Relaxed surfaces of Gd2Bi4O9 (I4/m)

Miller indices refer to the conventional cell with roughly a = 14.3 Å, c = 5.5 Å. A slab's termination, or an adsorbate's site, needn't be the most stable one. Unless it was free, the lattice is the bulk crystal's, which may come from another functional.

A (110) slab (16 Bi, 8 Gd and 36 O atoms), relaxed in r2SCAN:
60
Lattice="5.6021 0 0 2.801 10.0153 0 0 0 33.6096" pbc="T T F"
Bi 5.602 5.932 7.829
O 1.294 4.284 8.112
O 4.309 4.284 8.112
Bi 5.602 2.626 8.559
O 4.202 6.628 9.409
O 7.002 6.628 9.409
Bi 2.801 8.279 9.378
Gd 2.801 4.601 9.978
O 1.378 2.642 10.238
O 4.224 2.642 10.238
Bi 2.801 0.935 10.843
O 4.097 8.78 11.033
O 7.107 8.78 11.033
Gd 5.602 6.819 11.463
O 4.203 5.03 11.79
O 7.001 5.03 11.79
Gd 5.602 3.222 12.167
O 1.495 1.22 12.575
O 4.107 1.22 12.575
Bi 2.801 9.128 12.753
O 4.23 7.375 13.393
O 6.974 7.375 13.393
Gd 2.801 5.389 13.586
O 1.428 3.439 14.144
O 4.174 3.439 14.144
Bi 2.801 1.797 14.224
Bi 5.602 7.436 15.035
O 4.298 5.779 15.587
O 6.906 5.779 15.587
Bi 5.602 4.062 15.898
Bi 2.801 5.954 17.711
O 1.497 4.237 18.022
O 4.105 4.237 18.022
Bi 2.801 2.579 18.574
Bi 5.602 8.219 19.386
O 4.229 6.576 19.465
O 6.975 6.576 19.465
Gd 5.602 4.626 20.024
O 1.429 2.64 20.217
O 4.173 2.64 20.217
Bi 5.602 0.887 20.857
O 4.296 8.795 21.034
O 6.908 8.795 21.034
Gd 2.801 6.793 21.443
O 1.402 4.985 21.82
O 4.2 4.985 21.82
Gd 2.801 3.196 22.147
O 1.296 1.236 22.577
O 4.306 1.236 22.577
Bi 5.602 9.08 22.766
O 4.179 7.373 23.372
O 7.025 7.373 23.372
Gd 5.602 5.413 23.632
Bi 5.602 1.736 24.232
O 1.401 3.388 24.2
O 4.201 3.388 24.2
Bi 2.801 7.39 25.051
O 4.094 5.732 25.498
O 7.11 5.732 25.498
Bi 2.801 4.084 25.781

A (321) slab (32 Bi, 16 Gd and 72 O atoms), relaxed in r2SCAN:
120
Lattice="10.3996 0 0 -3.7721 16.7994 0 0 0 28.4486" pbc="T T F"
O 2.232 14.322 7.566
O 3.954 11.69 7.737
Bi 1.988 12.35 7.699
Bi 0.214 1.079 7.934
O 1.927 2.202 8.239
O 3.992 4.035 8.246
Bi 2.025 4.587 8.302
O 6.347 1.023 8.674
Gd 4.202 1.789 8.937
O 5.187 7.562 9.123
Bi 3.215 8.365 9.186
Gd 2.54 15.708 9.228
O 9.674 2.273 9.285
O 0.312 16.312 9.362
O -3.25 16.438 9.434
O 2.878 6.257 9.546
O 7.435 4.446 9.632
O 4.6 14.376 9.584
Bi 4.502 12.097 9.744
Gd 5.284 5.198 9.769
O 2.378 12.325 9.82
Gd 7.482 2.231 10.174
O 1.306 4.327 10.277
O 5.31 2.968 10.398
Bi 6.435 8.723 10.404
O 4.458 9.738 10.403
Bi 5.834 15.522 10.763
O 8.012 0.013 10.858
Bi 8.732 5.488 10.881
O 3.082 1.524 11.004
O 6.843 6.735 11.036
Bi 0.773 2.51 11.11
O 2.25 8.379 11.148
Bi -0.369 16.247 11.304
O 1.726 15.378 11.454
Bi 0.268 9.15 11.673
O 9.221 3.401 11.789
O 4.463 5.154 11.839
Gd 2.354 6.022 11.958
O 0.166 7.073 12.228
O 3.743 12.01 12.162
Bi 1.75 12.821 12.268
O 6.803 2.067 12.487
Gd 4.455 2.888 12.464
O 5.957 8.797 12.528
O 2.103 3.667 12.709
Gd 3.701 9.56 12.824
O 1.488 10.493 12.776
O 7.975 5.364 12.924
Bi 2.787 16.478 12.986
O 4.537 0.445 13.068
Gd 5.796 6.41 13.257
O 3.659 7.319 13.376
Bi 4.987 13.036 13.636
O 3.043 14.087 13.585
Bi 7.926 3.381 13.662
O -0.672 9.076 13.668
O 5.896 4.099 14.09
Bi 7.214 9.821 14.121
O 1.434 5.832 14.245
O 5.202 10.976 14.152
Bi -0.581 6.987 14.278
O 0.741 12.707 14.313
O 7.309 7.731 14.732
Bi -1.294 13.425 14.74
O 3.588 2.725 14.814
Bi 1.644 3.772 14.764
O 2.974 9.489 15.023
Gd 0.837 10.396 15.144
O 2.098 16.36 15.349
Bi 3.852 0.332 15.414
O -1.34 11.441 15.474
O 5.145 6.318 15.622
Gd 2.933 7.247 15.576
O 4.527 13.138 15.688
O 0.676 8.009 15.873
Gd 2.179 13.919 15.937
O -0.17 14.74 15.912
Bi 4.879 3.984 16.137
O 2.886 4.798 16.242
O 6.467 9.734 16.17
Gd 4.28 10.786 16.442
O 2.171 11.652 16.563
O -2.586 13.404 16.608
Bi 6.366 7.657 16.726
O 4.913 1.447 16.942
Bi 7.006 0.56 17.093
O 4.383 8.43 17.252
Bi 5.859 14.301 17.29
O -0.208 10.072 17.364
O 3.562 15.28 17.399
Bi -2.098 11.321 17.518
Bi 0.804 1.284 17.641
O -1.373 16.796 17.551
O 2.177 7.072 17.997
Bi 0.199 8.085 17.997
O 1.326 13.841 18.003
O 5.326 12.484 18.121
Gd -0.846 14.578 18.226
O 4.254 4.494 18.577
Gd 1.351 11.609 18.632
Bi 2.129 4.716 18.654
O 2.039 2.437 18.811
O -0.8 12.361 18.767
O 3.759 10.551 18.854
O 9.897 0.375 18.982
O 6.321 0.492 19.033
O -3.04 14.533 19.109
Gd 4.096 1.1 19.169
Bi 3.42 8.442 19.215
O 1.449 9.247 19.278
Gd 2.434 15.017 19.465
O 0.29 15.785 19.728
Bi 4.611 12.22 20.097
O 2.644 12.772 20.155
O 4.711 14.608 20.164
Bi 6.428 15.723 20.471
Bi 4.647 4.465 20.696
O 2.681 5.123 20.661
O 4.408 2.492 20.825

A (231) slab (32 Bi, 16 Gd and 72 O atoms), relaxed in r2SCAN:
120
Lattice="10.3996 0 0 3.7721 16.7994 0 0 0 26.7647" pbc="T T F"
O 2.728 0.995 6.999
O 7.216 5.566 7.18
O 1.93 4.175 7.296
Bi 1.305 2.305 7.725
O 11.465 7.935 7.667
O 5.064 3.063 7.817
O 3.799 10.721 7.839
O 7.388 9.266 8.015
O 6.673 13.219 7.977
Bi 7.03 3.83 8.138
O 4.273 6.773 8.091
Bi 10.596 6.211 8.201
Bi 4.284 1.079 8.459
Gd 3.651 4.799 8.647
Gd 6.443 7.257 8.612
Gd 3.075 8.621 8.581
Bi 9.384 9.628 8.58
Bi 12.936 12.157 8.659
Bi 8.64 13.622 8.728
Bi 5.422 14.771 8.694
Gd 5.965 10.953 8.752
O 2.713 2.275 9.339
O 9.125 7.401 9.348
O 8.322 11.604 9.311
O 7.397 15.374 9.329
O 11.996 10.363 9.419
O 4.422 12.934 9.394
O 5.136 8.972 9.49
O 6.019 4.958 9.573
O 1.689 5.864 9.691
O 9.372 9.671 10.751
O 4.5 0.924 10.923
O 2.787 8.34 10.892
O 12.632 12.385 10.932
O 8.998 13.739 10.894
O 5.195 15.075 10.881
O 3.733 4.792 11.032
O 6.798 7.264 10.958
O 5.97 11.128 10.991
Bi 8.725 7.843 11.554
Bi 11.997 10.389 11.555
Bi 2.42 6.43 11.652
Gd 5.239 9.021 11.701
Gd 8.066 11.581 11.736
Bi 5.76 5.215 11.774
Gd 4.592 12.81 11.794
Bi 3.128 2.381 11.861
Bi 11.03 13.973 11.896
Gd 7.477 15.363 11.864
Bi 6.425 1.181 12.003
Bi 4.017 16.531 11.967
O 4.477 6.835 12.443
O 2.204 0.34 12.545
O 6.709 13.322 12.546
O 5.159 2.828 12.579
O 7.499 9.332 12.626
O 3.63 10.64 12.588
O 10.374 12.014 12.589
O 9.688 16.021 12.558
O 13.611 14.674 12.682
O 2.906 2.613 14.137
O 10.967 14.071 14.082
O 6.776 1.306 14.176
O 5.246 9.118 14.184
O 8.201 11.606 14.217
O 4.489 12.725 14.206
O 7.468 15.423 14.217
O 3.802 16.732 14.174
O 5.93 5.111 14.322
Bi 3.98 10.765 14.759
Bi 10.161 12.214 14.795
Bi 7.278 9.564 14.9
Gd 6.701 13.382 14.898
Bi 13.547 14.772 14.867
Gd 2.339 0.365 15.026
Bi 4.646 6.731 14.988
Gd 9.586 15.936 14.968
Gd 5.166 2.925 15.062
Bi 7.985 5.516 15.11
Bi 8.807 1.555 15.207
Bi 1.68 4.102 15.207
O 6.673 7.155 15.73
O 4.436 0.818 15.772
O 3.606 4.682 15.804
O 5.906 11.021 15.84
O 11.944 16.36 15.831
O 7.619 3.607 15.872
O 8.982 13.671 15.881
O 5.18 15.007 15.868
O 1.034 2.274 16.011
O 8.714 6.08 17.073
O 4.387 6.988 17.189
O 8.809 1.583 17.343
O 5.268 2.974 17.273
O 1.278 4.544 17.415
O 7.694 9.671 17.426
O 6.781 13.37 17.434
O 9.756 15.811 17.37
O 2.083 0.342 17.452
Gd 4.44 0.993 18.011
Bi 5.538 15.123 18.034
Gd 3.961 4.688 18.15
Gd 6.753 7.146 18.116
Bi 8.756 13.974 18.068
Bi 11.642 16.589 18.104
Bi 1.02 2.318 18.182
Gd 7.33 3.325 18.181
Bi 6.122 10.867 18.303
Bi 10.208 5.733 18.562
Bi 3.374 8.116 18.622
O 3.017 2.68 18.748
O 6.13 5.173 18.673
O 7.504 15.526 18.785
O 6.607 1.226 18.923
O 5.339 8.883 18.944
Bi 9.099 9.64 19.042
O 9.339 4.011 19.098
O 8.474 7.77 19.468
O 3.187 6.381 19.581
O 7.675 10.948 19.768

A (120) slab (32 Bi, 16 Gd and 72 O atoms), relaxed in r2SCAN:
120
Lattice="5.6021 0 0 0 31.6711 0 0 0 32.5507" pbc="T T F"
Bi 2.801 27.17 7.633
O 1.511 28.878 7.759
O 4.091 28.878 7.759
Bi 2.801 30.541 7.996
O 1.397 26.642 9.227
O 4.205 26.642 9.227
Bi 0 24.931 9.404
Gd 0 28.629 9.638
O 1.398 30.718 9.707
O 4.204 30.718 9.707
Bi 0 0.636 10.195
Bi 0 5.103 10.801
O 1.294 6.812 10.933
O 4.308 6.812 10.933
O 1.294 24.697 11.067
O 4.308 24.697 11.067
Bi 0 8.465 11.205
Gd 2.801 26.571 11.321
O 1.4 28.45 11.47
O 4.202 28.45 11.47
Gd 2.801 30.246 11.716
O 1.299 0.6 11.916
O 4.303 0.6 11.916
Bi 2.801 2.744 12.43
O 1.379 4.559 12.395
O 4.223 4.559 12.395
Gd 2.801 6.506 12.804
Bi 0 24.623 12.779
O 1.402 8.608 12.922
O 4.2 8.608 12.922
O 1.378 26.231 13.271
O 4.224 26.231 13.271
Gd 0 28.228 13.308
Bi 2.801 10.193 13.417
Bi 0 0.354 13.654
O 1.427 30.205 13.714
O 4.175 30.205 13.714
Bi 2.801 14.652 14.038
O 1.502 2.48 14.168
O 4.1 2.48 14.168
O 1.507 16.361 14.173
O 4.095 16.361 14.173
Gd 0 4.498 14.383
Bi 2.801 18.013 14.445
O 1.395 6.315 14.652
O 4.207 6.315 14.652
Gd 0 8.134 14.922
O 1.502 10.148 15.139
O 4.1 10.148 15.139
Bi 2.801 26.291 15.095
O 1.498 28.028 15.328
O 4.105 28.028 15.328
Bi 2.801 29.753 15.315
O 1.422 14.106 15.631
O 4.18 14.106 15.631
Bi 0 12.291 15.663
Bi 2.801 2.439 15.892
Gd 0 16.051 16.044
O 1.399 18.152 16.165
O 4.203 18.152 16.165
O 1.402 4.023 16.382
O 4.2 4.023 16.382
Gd 2.801 6.123 16.5
Bi 0 19.734 16.657
O 1.379 8.069 16.911
O 4.223 8.069 16.911
Bi 2.801 9.884 16.876
Bi 0 24.089 17.241
O 1.303 25.815 17.23
O 4.299 25.815 17.23
O 1.299 12.025 17.401
O 4.303 12.025 17.401
Bi 0 27.551 17.464
Gd 2.801 14.039 17.619
O 1.406 15.857 17.892
O 4.196 15.857 17.892
Bi 0 4.163 18.102
Gd 2.801 17.673 18.163
O 1.294 5.816 18.372
O 4.308 5.816 18.372
O 1.299 19.692 18.382
O 4.303 19.692 18.382
Bi 0 7.525 18.505
O 1.374 23.637 18.841
O 4.228 23.637 18.841
Bi 2.801 21.816 18.899
Bi 0 11.977 19.122
Gd 2.801 25.613 19.249
O 1.423 27.609 19.288
O 4.179 27.609 19.288
O 1.399 13.562 19.62
O 4.203 13.562 19.62
Gd 0 15.663 19.74
Bi 2.801 29.217 19.782
Bi 0 19.425 20.12
O 1.422 17.61 20.152
O 4.18 17.61 20.152
O 1.502 21.568 20.637
O 4.1 21.568 20.637
Gd 0 23.592 20.839
O 1.401 25.389 21.087
O 4.201 25.389 21.087
Gd 0 27.268 21.239
Bi 2.801 13.702 21.336
O 1.507 29.141 21.494
O 4.095 29.141 21.494
O 1.507 15.355 21.611
O 4.095 15.355 21.611
Bi 2.801 17.064 21.745
Bi 2.801 21.53 22.359
O 1.403 23.118 22.848
O 4.199 23.118 22.848
Gd 2.801 25.208 22.919
Bi 2.801 28.906 23.157
O 1.404 27.195 23.332
O 4.198 27.195 23.332
Bi 0 23.295 24.559
O 1.29 24.957 24.798
O 4.312 24.957 24.798
Bi 0 26.665 24.925

A (411) slab (32 Bi, 16 Gd and 72 O atoms), relaxed in r2SCAN with the first 48 atoms held:
120
Lattice="13.0735 0 0 4.0717 14.6771 0 0 0 28.3405" pbc="T T F"
O 11.925 2.479 11.865
O 10.138 0.28 11.974
O 12.389 12.787 12.11
Bi 4.91 6.559 12.216
Bi 1.111 2.072 12.35
Gd 14.822 12.771 12.39
O 5.343 4.267 12.474
O 7.063 6.415 12.522
O 3.698 2.108 12.63
O 1.703 0.021 12.782
O 15.484 10.39 12.89
O 4.13 12.539 12.938
Gd 7.724 4.034 13.022
Bi 4.291 0.056 13.062
Bi 4.562 10.247 13.196
O 10.158 4.019 13.302
O 8.337 1.849 13.438
O 10.622 14.326 13.547
Gd 10.613 1.652 13.768
Bi 14.445 5.912 13.915
O 5.387 7.876 13.885
O 3.509 5.865 13.966
Bi 11.452 12.406 13.995
O 13.1 1.481 14.145
O 1.774 3.785 14.195
Bi 7.494 7.536 14.346
Bi 4.501 14.03 14.425
O 15.437 14.078 14.375
O 13.559 12.067 14.455
Gd 4.261 3.613 14.573
O 8.324 5.617 14.794
O 6.537 3.417 14.902
O 4.716 1.247 15.039
Bi 14.383 9.696 15.145
Gd 7.15 1.231 15.318
Bi 10.583 5.209 15.279
O 14.816 7.404 15.403
O 3.462 9.553 15.45
O 13.171 5.245 15.559
O 11.176 3.158 15.71
O 11.883 13.527 15.819
O 9.531 0.999 15.866
Bi 13.763 3.193 15.99
Gd 4.123 7.171 15.951
Bi 14.035 13.384 16.124
O 6.557 7.156 16.23
O 4.736 4.986 16.367
O 2.949 2.786 16.475
Bi 6.197 6.696 7.83
O 5.695 8.62 7.793
Bi 12.906 14.37 7.953
O 14.948 14.362 8.182
O 8.219 6.783 8.285
O 13.145 12.323 8.457
Gd 15.596 12.144 8.882
O 4.763 12.02 9.046
O 2.946 9.893 9.25
Bi 8.529 3.318 9.356
Gd 5.235 9.911 9.513
O 8.861 1.134 9.557
O 10.622 3.171 9.631
Bi 9.047 13.68 9.556
O 11.24 13.66 9.744
O 9.368 11.621 9.893
O 6.149 6.598 9.982
Gd 11.433 0.911 10.166
Bi 12.026 11.665 10.151
O 7.491 9.269 10.315
Bi 8.169 7.194 10.37
O 0.589 0.853 10.504
O 15.977 13.37 10.594
O 14.179 11.246 10.677
O 8.932 4.695 10.948
Gd 5.168 13.324 10.9
O 7.102 2.705 11.003
Bi 4.937 2.819 10.976
Bi 15.09 9.301 11.001
O 7.635 13.194 11.077
O 5.36 0.603 11.171
Bi 11.086 4.371 11.373
O 4.162 8.946 11.487
Bi 8.06 10.955 11.478
O 5.949 11.11 11.491
Gd 7.882 0.48 11.653
Gd 6.991 4.785 16.688
O 12.997 8.833 16.849
Bi 10.886 8.987 16.861
O 14.784 10.997 16.854
Bi 3.788 0.895 16.968
O 9.514 4.663 17.17
O 7.772 2.56 17.337
O 11.311 6.749 17.264
Bi 3.855 10.642 17.34
O 5.942 0.571 17.393
Bi 9.936 2.447 17.365
Gd 13.778 6.618 17.441
O 2.969 6.572 17.747
O 4.767 8.697 17.663
O 14.285 4.413 17.836
O 11.455 10.672 18.025
Bi 10.776 12.748 17.971
Gd 3.441 4.355 18.174
Bi 6.919 8.278 18.19
O 9.575 8.321 18.445
O 12.795 13.344 18.359
O 7.704 6.283 18.597
O 4.252 2.095 18.709
O 6.013 4.131 18.783
Bi 9.898 6.263 18.784
Gd 13.711 10.032 18.827
Bi 6.344 1.948 18.985
O 2.926 10.05 19.091
O 14.183 7.922 19.294
Gd 3.35 7.799 19.459
O 5.801 7.621 19.885
O 10.725 13.156 20.055
O 3.998 5.581 20.158
Bi 6.041 5.574 20.387
O 13.25 11.322 20.548
Bi 12.747 13.246 20.511

A (130) slab (24 Bi, 12 Gd and 54 O atoms), relaxed in r2SCAN:
90
Lattice="5.6021 0 0 2.801 22.3948 0 0 0 32.2626" pbc="T T F"
Bi 5.602 19.432 7.612
O 4.312 21.104 7.987
O 6.892 21.104 7.987
Bi 2.801 0.318 8.467
Bi 2.801 16.957 9.035
O 4.198 18.676 9.111
O 7.006 18.676 9.111
Gd 2.801 20.581 9.809
O 1.399 0.243 10.186
O 4.204 0.243 10.186
O 4.095 16.482 10.645
O 7.109 16.482 10.645
Bi 5.602 1.743 10.901
Gd 5.602 18.298 11.171
O 4.201 20.134 11.595
O 7.003 20.134 11.595
Bi 5.602 6.07 12.148
Gd 5.602 21.875 12.102
Bi 2.801 16.157 12.328
O 1.294 7.742 12.524
O 4.308 7.742 12.524
O 1.299 1.455 12.599
O 4.303 1.455 12.599
Bi 5.602 9.339 13.027
O 4.18 17.675 13.051
O 7.025 17.675 13.051
Bi 2.801 3.502 13.423
Gd 2.801 19.645 13.382
O 1.379 5.303 13.648
O 4.223 5.303 13.648
O 4.228 21.541 14.073
O 6.976 21.541 14.073
Bi 5.602 0.956 14.281
Gd 2.801 7.172 14.332
O 1.402 9.233 14.75
O 4.2 9.233 14.75
Bi 5.602 17.467 14.864
O 1.501 2.99 15.105
O 4.101 2.99 15.105
O 4.299 19.151 15.35
O 6.905 19.151 15.35
Bi 2.801 10.731 15.462
Gd 5.602 4.957 15.607
Bi 5.602 20.859 15.59
O 1.394 6.717 16.134
O 4.208 6.717 16.134
Gd 5.602 8.478 16.66
Bi 2.801 14.97 16.67
Bi 2.801 2.704 16.805
O 4.105 16.678 16.909
O 7.1 16.678 16.909
O 1.501 10.444 17.163
O 4.101 10.444 17.163
Bi 2.801 18.362 17.394
O 1.402 4.201 17.518
O 4.2 4.201 17.518
Gd 2.801 6.263 17.936
Bi 5.602 12.479 17.983
O 4.175 14.289 18.188
O 7.029 14.289 18.188
O 1.379 8.133 18.62
O 4.223 8.133 18.62
Bi 2.801 9.933 18.845
Gd 5.602 16.186 18.878
Bi 5.602 4.096 19.24
O 4.224 18.155 19.207
O 6.98 18.155 19.207
O 1.294 5.693 19.744
O 4.308 5.693 19.744
O 4.303 11.982 19.665
O 6.901 11.982 19.665
Bi 5.602 19.674 19.928
Bi 5.602 7.366 20.119
Gd 2.801 13.957 20.159
O 4.202 15.698 20.665
O 7.002 15.698 20.665
Gd 2.801 17.535 21.088
Bi 5.602 11.696 21.364
O 4.308 19.352 21.611
O 6.897 19.352 21.611
O 4.204 13.196 22.078
O 7.001 13.196 22.078
Gd 5.602 15.253 22.451
O 4.205 17.16 23.148
O 6.999 17.16 23.148
Bi 5.602 18.878 23.222
Bi 2.801 13.123 23.797
O 4.091 14.733 24.274
O 7.113 14.733 24.274
Bi 2.801 16.404 24.647

A (211) slab (24 Bi, 12 Gd and 54 O atoms), relaxed in r2SCAN with the first 38 atoms held:
90
Lattice="10.3996 0 0 -2.2633 12.8761 0 0 0 29.4537" pbc="T T F"
Gd 2.339 6.426 12.017
O 2.171 3.978 12.099
O 0.019 7.3 12.474
Bi 0.215 9.474 12.529
Bi 7.922 3.402 12.728
O 8.118 5.576 12.783
Gd 5.797 6.45 13.24
O 5.966 8.898 13.158
O 5.974 4.011 13.371
O 3.65 12.114 13.629
O 3.691 7.286 13.678
Gd 3.675 9.594 13.677
O 3.68 2.574 13.871
O 1.422 10.529 13.945
Bi 1.646 12.863 14.045
Bi 1.733 3.525 14.143
O 1.43 5.642 14.158
O -0.684 8.879 14.428
Bi -0.642 6.701 14.462
O 7.311 7.388 15.026
Bi 7.269 9.566 14.991
O 5.197 10.625 15.296
Bi 4.894 12.742 15.311
Bi 4.981 3.404 15.409
O 5.206 5.738 15.508
O 5.211 0.817 15.583
O 2.978 4.152 15.824
Gd 2.953 6.673 15.777
O 2.937 8.981 15.776
O 0.653 12.256 16.083
Gd 0.83 9.816 16.213
O 0.662 7.369 16.295
O -1.49 10.691 16.671
Bi -1.294 12.865 16.725
Bi 6.413 6.792 16.925
O 6.609 8.967 16.979
Gd 4.289 9.841 17.437
O 4.457 12.288 17.355
O 3.731 5.574 7.732
O 4.252 1.107 7.904
Gd 3.84 3.252 8.135
Bi 1.776 6.083 8.273
O 1.619 3.934 8.352
O 5.107 8.692 9.437
Bi 3.546 0.151 9.54
O 5.207 4.024 9.563
Gd 4.979 6.249 9.616
O 3.163 11.921 9.679
O 2.861 7.11 9.831
Bi 3.176 9.529 9.881
O 2.971 2.323 10.05
Bi 0.953 3.319 10.316
O 0.771 5.48 10.3
O 8.849 4.011 10.867
Bi 8.959 6.115 10.902
O 6.696 7.164 11.023
Bi 6.397 9.286 11.056
O 4.44 10.23 11.448
Bi 4.199 12.817 11.37
O 4.471 0.628 11.56
O 6.679 2.156 11.565
Gd 4.56 3.215 11.578
O 4.404 5.586 11.642
O 2.151 8.889 11.858
O 4.476 7.378 17.595
O 2.223 10.681 17.811
Gd 4.331 0.175 17.876
O 2.212 1.234 17.89
O 4.42 2.763 17.893
O 2.188 6.036 18.005
Bi 2.429 3.449 18.083
Bi 0.231 6.98 18.397
O -0.068 9.103 18.43
Bi 8.068 10.152 18.551
O 8.176 12.256 18.586
Bi 7.937 0.072 19.138
O 5.856 10.787 19.154
O 5.92 1.068 19.404
Bi 3.451 6.737 19.573
O 3.766 9.157 19.623
O 3.464 4.345 19.775
Gd 1.648 10.017 19.838
Bi 5.344 3.24 19.914
O 1.42 12.243 19.891
O 1.52 7.574 20.016
O 5.008 12.333 21.102
Bi 4.851 10.184 21.181
Gd 5.051 0.138 21.319
O 4.638 2.283 21.549
O 2.897 10.693 21.721

A (310) slab (24 Bi, 12 Gd and 54 O atoms), relaxed in r2SCAN:
90
Lattice="5.6021 0 0 2.801 22.3948 0 0 0 32.533" pbc="T T F"
Bi 5.602 14.765 7.791
Bi 2.801 17.596 8.168
O 4.308 13.41 8.783
O 6.896 13.41 8.783
O 4.205 16.084 8.897
O 6.999 16.084 8.897
O 4.091 18.694 9.483
O 7.113 18.694 9.483
Bi 5.602 12.127 9.919
Gd 2.801 14.531 10.302
Gd 5.602 17.17 10.607
Bi 2.801 19.682 10.839
O 4.223 12.892 11.418
O 6.981 12.892 11.418
O 4.202 15.73 11.756
O 7.002 15.73 11.756
O 4.203 18.574 12.16
O 7.001 18.574 12.16
Bi 2.801 5.769 12.314
Bi 5.602 8.555 12.635
Bi 2.801 11.627 12.725
Gd 5.602 14.257 12.878
Gd 2.801 16.801 13.216
O 1.507 4.414 13.299
O 4.095 4.414 13.299
O 1.399 7.092 13.418
O 4.203 7.092 13.418
Bi 5.602 19.331 13.634
O 1.3 9.752 13.873
O 4.302 9.752 13.873
O 4.104 12.667 14.138
O 7.1 12.667 14.138
Bi 2.801 3.125 14.43
O 4.174 15.34 14.579
O 7.03 15.34 14.579
Gd 5.602 5.534 14.833
O 4.303 18.07 14.813
O 6.901 18.07 14.813
Gd 2.801 8.185 15.16
Bi 5.602 10.809 15.279
Bi 2.801 13.875 15.368
Bi 5.602 16.649 15.846
O 1.424 3.88 15.931
O 4.179 3.88 15.931
O 1.406 6.718 16.266
O 4.196 6.718 16.266
O 1.423 9.556 16.601
O 4.179 9.556 16.601
Bi 2.801 19.181 16.689
Bi 5.602 21.955 17.165
Bi 5.602 2.628 17.254
Gd 2.801 5.251 17.372
Gd 5.602 7.902 17.699
O 4.1 17.761 17.722
O 7.104 17.761 17.722
O 4.229 20.491 17.955
O 6.975 20.491 17.955
Bi 2.801 10.311 18.102
O 1.498 0.77 18.395
O 4.104 0.77 18.395
O 1.3 3.684 18.659
O 4.302 3.684 18.659
Bi 2.801 16.5 18.901
O 1.399 6.345 19.114
O 4.203 6.345 19.114
O 1.507 9.022 19.233
O 4.095 9.022 19.233
Gd 5.602 19.03 19.318
Gd 2.801 21.575 19.655
Bi 2.801 1.81 19.808
Bi 5.602 4.881 19.897
Bi 2.801 7.667 20.218
O 4.2 17.258 20.375
O 7.004 17.258 20.375
O 4.201 20.102 20.778
O 7.003 20.102 20.778
O 1.379 0.545 21.115
O 4.223 0.545 21.115
Bi 5.602 16.151 21.696
Gd 2.801 18.662 21.928
Gd 5.602 21.301 22.231
Bi 5.602 1.311 22.614
O 4.312 17.139 23.052
O 6.892 17.139 23.052
O 4.198 19.749 23.637
O 7.006 19.749 23.637
O 1.294 0.028 23.749
O 4.308 0.028 23.749
Bi 5.602 18.238 24.367
Bi 2.801 21.069 24.742

A (100) slab (16 Bi, 8 Gd and 36 O atoms), relaxed in r2SCAN:
60
Lattice="5.6021 0 0 0 14.1637 0 0 0 30.4412" pbc="T T F"
Bi 2.801 0.639 7.647
Bi 0 12 8.197
O 1.511 2.1 8.541
O 4.091 2.1 8.541
O 1.397 13.603 8.822
O 4.205 13.603 8.822
Bi 2.801 3.47 9.51
O 1.294 11.033 9.569
O 4.308 11.033 9.569
Gd 0 1.017 10.095
Gd 2.801 12.583 10.651
O 1.399 2.843 11.116
O 4.204 2.843 11.116
Bi 0 10.184 11.059
O 1.4 0.02 11.645
O 4.202 0.02 11.645
O 1.378 11.389 12.231
O 4.224 11.389 12.231
Bi 0 4.034 12.271
Gd 2.801 1.504 12.684
Gd 0 13.148 13.179
O 1.299 3.218 13.791
O 4.303 3.218 13.791
Bi 2.801 10.608 13.879
O 1.427 0.557 14.443
O 4.175 0.557 14.443
Bi 0 7.657 14.78
O 1.497 12.046 14.882
O 4.105 12.046 14.882
Bi 0 2.204 15.223
Bi 2.801 4.876 15.22
O 1.304 9.197 15.557
O 4.298 9.197 15.557
Bi 2.801 13.586 15.66
O 1.374 6.523 15.998
O 4.228 6.523 15.998
Bi 0 10.636 16.56
O 1.502 3.862 16.653
O 4.1 3.862 16.653
Gd 2.801 8.096 17.261
Gd 0 5.577 17.759
Bi 2.801 3.047 18.174
O 1.423 9.856 18.208
O 4.179 9.856 18.208
O 1.401 7.061 18.797
O 4.201 7.061 18.797
O 1.403 4.239 19.328
O 4.199 4.239 19.328
Bi 2.801 11.062 19.379
Gd 0 8.663 19.789
Gd 2.801 6.066 20.347
Bi 0 3.613 20.934
O 1.507 10.215 20.869
O 4.095 10.215 20.869
O 1.404 7.645 21.618
O 4.198 7.645 21.618
O 1.29 4.984 21.902
O 4.312 4.984 21.902
Bi 2.801 9.249 22.242
Bi 0 6.446 22.795
